Relaxed structures: Fm-3m Au(111) on F-43m YNiSb(110)

15 cells of Au(111) on 4 of YNiSb(110), with [10-1] along [1-10]; the film is strained by +2.3% and +0.3% in the plane and −1.8% along its normal. The learned potential PET-MAD placed the film on the substrate, for up to three pairs of terminations. DFT then relaxed up to 6 Å on each side of the interface, with the rest of the substrate held and the rest of the film rigid, and the same atoms of each slab alone.

The interface (Au75Ni40Sb40Y40), relaxed in r2SCAN+rVV10:
195
Lattice="-8.9265 0 0 -4.4633 -12.624 0 0 0 46.08" pbc="T T F"
Sb -11.158 -12.559 7.041
Sb -6.695 -12.559 7.041
Sb -6.695 -6.247 7.041
Sb -2.231 -6.247 7.041
Y -11.161 -9.423 7.102
Y -6.698 -9.423 7.102
Y -6.698 -3.111 7.102
Y -2.234 -3.111 7.102
Ni -8.93 -11.112 7.293
Ni -4.467 -11.112 7.293
Ni -8.93 -4.8 7.293
Ni -4.467 -4.8 7.293
Sb -8.929 -9.456 9.327
Sb -4.465 -9.456 9.327
Ni -11.158 -7.913 9.344
Ni -6.695 -7.913 9.344
Sb -8.929 -3.144 9.327
Sb -4.466 -3.144 9.327
Ni -6.695 -1.601 9.344
Ni -2.232 -1.601 9.344
Y -8.926 -6.318 9.35
Y -4.463 -6.318 9.35
Y -8.926 -0.006 9.35
Y -4.463 -0.006 9.35
Ni -8.927 -11.046 11.577
Ni -4.463 -11.046 11.577
Y -11.158 -9.468 11.577
Y -6.695 -9.468 11.577
Sb -6.695 -6.312 11.577
Sb -2.232 -6.312 11.577
Ni -8.927 -4.734 11.577
Ni -4.463 -4.734 11.577
Y -6.695 -3.156 11.577
Y -2.232 -3.156 11.577
Sb -6.695 0 11.577
Sb -2.232 0 11.577
Sb -8.926 -9.468 13.808
Sb -4.463 -9.468 13.808
Ni -11.158 -7.89 13.808
Ni -6.695 -7.89 13.808
Y -8.927 -6.312 13.808
Y -4.463 -6.312 13.808
Sb -8.927 -3.156 13.808
Sb -4.463 -3.156 13.808
Ni -6.695 -1.578 13.808
Ni -2.232 -1.578 13.808
Y -4.463 0 13.808
Y 0 0 13.808
Ni -8.927 -11.046 16.04
Ni -4.463 -11.046 16.04
Y -11.158 -9.468 16.04
Y -6.695 -9.468 16.04
Sb -6.695 -6.312 16.04
Sb -2.232 -6.312 16.04
Ni -8.927 -4.734 16.04
Ni -4.463 -4.734 16.04
Y -6.695 -3.156 16.04
Y -2.232 -3.156 16.04
Sb -6.695 0 16.04
Sb -2.232 0 16.04
Sb -8.926 -9.468 18.272
Sb -4.463 -9.468 18.272
Ni -11.158 -7.89 18.272
Ni -6.695 -7.89 18.272
Y -8.927 -6.312 18.272
Y -4.463 -6.312 18.272
Sb -8.927 -3.156 18.272
Sb -4.463 -3.156 18.272
Ni -6.695 -1.578 18.272
Ni -2.232 -1.578 18.272
Y -4.463 0 18.272
Y 0 0 18.272
Ni -8.927 -11.046 20.503
Ni -4.463 -11.046 20.503
Y -11.158 -9.468 20.503
Y -6.695 -9.468 20.503
Sb -6.695 -6.312 20.503
Sb -2.232 -6.312 20.503
Ni -8.927 -4.734 20.503
Ni -4.463 -4.734 20.503
Y -6.695 -3.156 20.503
Y -2.232 -3.156 20.503
Sb -6.695 0 20.503
Sb -2.232 0 20.503
Sb -8.918 -9.462 22.711
Sb -4.449 -9.466 22.713
Ni -11.151 -7.88 22.717
Ni -6.683 -7.875 22.709
Y -8.924 -6.308 22.743
Y -4.449 -6.307 22.733
Sb -8.928 -3.147 22.728
Sb -4.452 -3.149 22.734
Ni -6.69 -1.566 22.725
Ni -2.222 -1.572 22.741
Y -8.919 0.001 22.757
Y -4.454 0 22.754
Ni -8.908 -11.023 24.949
Y -11.144 -9.463 24.92
Y -6.661 -9.483 24.898
Ni -8.916 -4.727 24.932
Ni -4.454 -4.738 24.944
Y -6.694 -3.139 24.946
Sb -11.155 -12.604 25.014
Sb -6.662 -12.619 25.027
Ni -4.439 -11.068 25.013
Sb -6.659 -6.302 24.96
Sb -2.233 -6.287 25
Y -2.219 -3.14 24.987
Sb -8.888 -9.294 27.018
Sb -4.42 -9.332 27.064
Ni -11.124 -7.872 27.128
Ni -6.651 -7.921 27.072
Sb -4.489 -3.037 27.11
Ni -6.664 -1.54 27.143
Y -8.865 -6.226 27.198
Sb -8.888 -3.056 27.163
Ni -2.256 -1.551 27.221
Y -8.892 -12.478 27.255
Y -4.479 -6.181 27.285
Y -13.356 -12.58 27.39
Au -11.426 -9.481 29.171
Au -6.133 -9.402 29.248
Au -6.84 -12.284 29.392
Au -6.968 -6.76 29.449
Au -10.711 -12.324 29.462
Au -8.777 -10.239 29.524
Au -5.538 -4.359 29.503
Au -10.206 -7.025 29.612
Au -2.785 -4.679 29.594
Au -8.727 -4.582 29.618
Au -1.34 -2.19 29.604
Au -7.325 -2.145 29.621
Au -4.223 -1.788 29.639
Au -4.309 -11.361 29.931
Au -4.163 -7.259 29.902
Au -7.241 -8.807 31.81
Au -10.159 -8.844 31.856
Au -8.65 -6.33 31.928
Au -8.713 -1.175 31.942
Au -8.723 -11.418 31.962
Au -11.558 -11.328 32.048
Au -4.253 -8.958 32.032
Au -5.712 -6.278 32.002
Au -10.157 -3.769 31.993
Au -7.189 -3.773 31.959
Au -4.208 -3.77 31.974
Au -5.731 -1.278 31.967
Au -2.732 -1.274 31.972
Au -5.906 -11.331 32.052
Au -2.695 -6.306 32.058
Au -10.179 -10.546 34.307
Au -7.203 -10.546 34.307
Au -4.228 -10.546 34.307
Au -11.667 -8.021 34.307
Au -8.691 -8.021 34.307
Au -5.716 -8.021 34.307
Au -10.179 -5.497 34.307
Au -7.203 -5.497 34.307
Au -4.228 -5.497 34.307
Au -8.691 -2.972 34.307
Au -5.716 -2.972 34.307
Au -2.74 -2.972 34.307
Au -7.203 -0.447 34.307
Au -4.228 -0.447 34.307
Au -1.252 -0.447 34.307
Au -13.153 -12.239 36.63
Au -10.178 -12.239 36.63
Au -7.202 -12.239 36.63
Au -11.665 -9.714 36.63
Au -8.69 -9.714 36.63
Au -5.714 -9.714 36.63
Au -10.178 -7.189 36.63
Au -7.202 -7.189 36.63
Au -4.227 -7.189 36.63
Au -8.69 -4.665 36.63
Au -5.714 -4.665 36.63
Au -2.739 -4.665 36.63
Au -7.202 -2.14 36.63
Au -4.227 -2.14 36.63
Au -1.251 -2.14 36.63
Au -11.663 -11.4 39.007
Au -8.688 -11.4 39.007
Au -5.712 -11.4 39.007
Au -10.176 -8.875 39.007
Au -7.2 -8.875 39.007
Au -4.225 -8.875 39.007
Au -8.688 -6.35 39.007
Au -5.712 -6.35 39.007
Au -2.737 -6.35 39.007
Au -10.176 -3.825 39.007
Au -7.2 -3.825 39.007
Au -4.225 -3.825 39.007
Au -8.688 -1.3 39.007
Au -5.712 -1.3 39.007
Au -2.737 -1.3 39.007

The strained slab of Fm-3m Au(111) alone (Au75), relaxed in r2SCAN+rVV10:
75
Lattice="-8.9265 0 0 -4.4633 -12.624 0 0 0 23.04" pbc="T T F"
Au -13.092 -12.125 6.865
Au -10.116 -12.125 6.866
Au -7.141 -12.125 6.865
Au -11.605 -9.601 6.866
Au -8.63 -9.601 6.866
Au -5.654 -9.601 6.865
Au -10.118 -7.076 6.866
Au -7.142 -7.077 6.866
Au -4.167 -7.075 6.866
Au -8.63 -4.552 6.866
Au -5.654 -4.551 6.867
Au -2.679 -4.551 6.866
Au -7.141 -2.026 6.866
Au -4.165 -2.026 6.866
Au -1.189 -2.026 6.866
Au -11.611 -11.3 9.206
Au -8.636 -11.3 9.206
Au -5.66 -11.299 9.206
Au -10.124 -8.775 9.206
Au -7.148 -8.775 9.206
Au -4.173 -8.775 9.206
Au -8.636 -6.25 9.206
Au -2.685 -6.25 9.206
Au -5.661 -6.25 9.206
Au -10.124 -3.725 9.206
Au -7.149 -3.725 9.206
Au -4.173 -3.725 9.206
Au -8.636 -1.2 9.206
Au -5.661 -1.2 9.206
Au -2.685 -1.2 9.206
Au -10.127 -10.473 11.522
Au -7.152 -10.473 11.522
Au -4.176 -10.473 11.522
Au -11.615 -7.948 11.522
Au -8.639 -7.948 11.522
Au -5.664 -7.948 11.522
Au -10.127 -5.424 11.522
Au -7.152 -5.424 11.522
Au -4.176 -5.424 11.522
Au -8.639 -2.899 11.522
Au -5.664 -2.899 11.522
Au -2.688 -2.899 11.522
Au -7.152 -0.374 11.522
Au -4.176 -0.374 11.522
Au -1.201 -0.374 11.522
Au -13.101 -12.166 13.845
Au -10.126 -12.166 13.845
Au -7.15 -12.166 13.845
Au -11.614 -9.641 13.845
Au -8.638 -9.641 13.845
Au -5.663 -9.641 13.845
Au -10.126 -7.116 13.845
Au -7.15 -7.116 13.845
Au -4.175 -7.116 13.845
Au -8.638 -4.592 13.845
Au -5.663 -4.592 13.845
Au -2.687 -4.592 13.845
Au -7.15 -2.067 13.845
Au -4.175 -2.067 13.845
Au -1.199 -2.067 13.845
Au -11.612 -11.327 16.221
Au -8.636 -11.327 16.221
Au -5.661 -11.327 16.221
Au -10.124 -8.802 16.221
Au -7.148 -8.802 16.221
Au -4.173 -8.802 16.221
Au -8.636 -6.277 16.221
Au -5.661 -6.277 16.221
Au -2.685 -6.277 16.221
Au -10.124 -3.752 16.221
Au -7.148 -3.752 16.221
Au -4.173 -3.752 16.221
Au -8.636 -1.227 16.221
Au -5.661 -1.227 16.221
Au -2.685 -1.227 16.221
